Relaxed crystal structures

ScNi6Zn6 (Immm), relaxed in r2SCAN:
{"group": "Immm", "cell": {"a": 4.859, "b": 8.117, "c": 8.429}, "sites": [["Sc", "2a", 0, 0, 0], ["Ni", "4h", 0, 0.2701, 0.5], ["Ni", "8k", 0.25, 0.25, 0.25], ["Zn", "4g", 0, 0.3369, 0], ["Zn", "4i", 0, 0, 0.3475], ["Zn", "4j", 0.5, 0, 0.1941]]}

TiNi6Zn5 (P2/m), relaxed in r2SCAN:
{"group": "P2/m", "cell": {"a": 4.237, "b": 5.377, "c": 6.281, "beta": 97.91}, "sites": [["Ti", "1a", 0, 0, 0], ["Ni", "2j", 0.5, 0.2521, 0], ["Ni", "4o", 0.1531, 0.2522, 0.3334], ["Zn", "1b", 0, 0.5, 0], ["Zn", "2m", 0.3492, 0, 0.6655], ["Zn", "2n", 0.3448, 0.5, 0.6693]]}

TiNi6Zn5 (Cmmm), relaxed in r2SCAN:
{"group": "Cmmm", "cell": {"a": 16.095, "b": 5.381, "c": 3.28}, "sites": [["Ti", "2a", 0, 0, 0], ["Zn", "2b", 0.5, 0, 0], ["Zn", "4g", 0.169, 0, 0], ["Zn", "4g", 0.3316, 0, 0], ["Ni", "4f", 0.25, 0.25, 0.5], ["Ni", "8q", 0.0836, 0.2491, 0.5]]}

CaNi5Zn7 (Imm2), relaxed in r2SCAN:
{"group": "Imm2", "cell": {"a": 4.973, "b": 8.441, "c": 8.363}, "sites": [["Ca", "2a", 0, 0, 0], ["Ni", "2b", 0, 0.5, 0.2743], ["Ni", "8e", 0.2486, 0.2505, 0.7584], ["Zn", "2a", 0, 0, 0.3457], ["Zn", "2a", 0, 0, 0.6654], ["Zn", "2b", 0, 0.5, 0.7372], ["Zn", "4d", 0, 0.2843, 0.5044], ["Zn", "4d", 0, 0.345, 0.0163]]}

TmNi3Zn9 (C2/m), relaxed in r2SCAN:
{"group": "C2/m", "cell": {"a": 4.944, "b": 12.099, "c": 6.492, "beta": 111.63}, "sites": [["Tm", "2a", 0, 0, 0], ["Ni", "2c", 0, 0, 0.5], ["Ni", "4e", 0.25, 0.25, 0], ["Zn", "2d", 0, 0.5, 0.5], ["Zn", "8j", 0.1108, 0.3882, 0.2161], ["Zn", "8j", 0.1541, 0.1757, 0.3382]]}
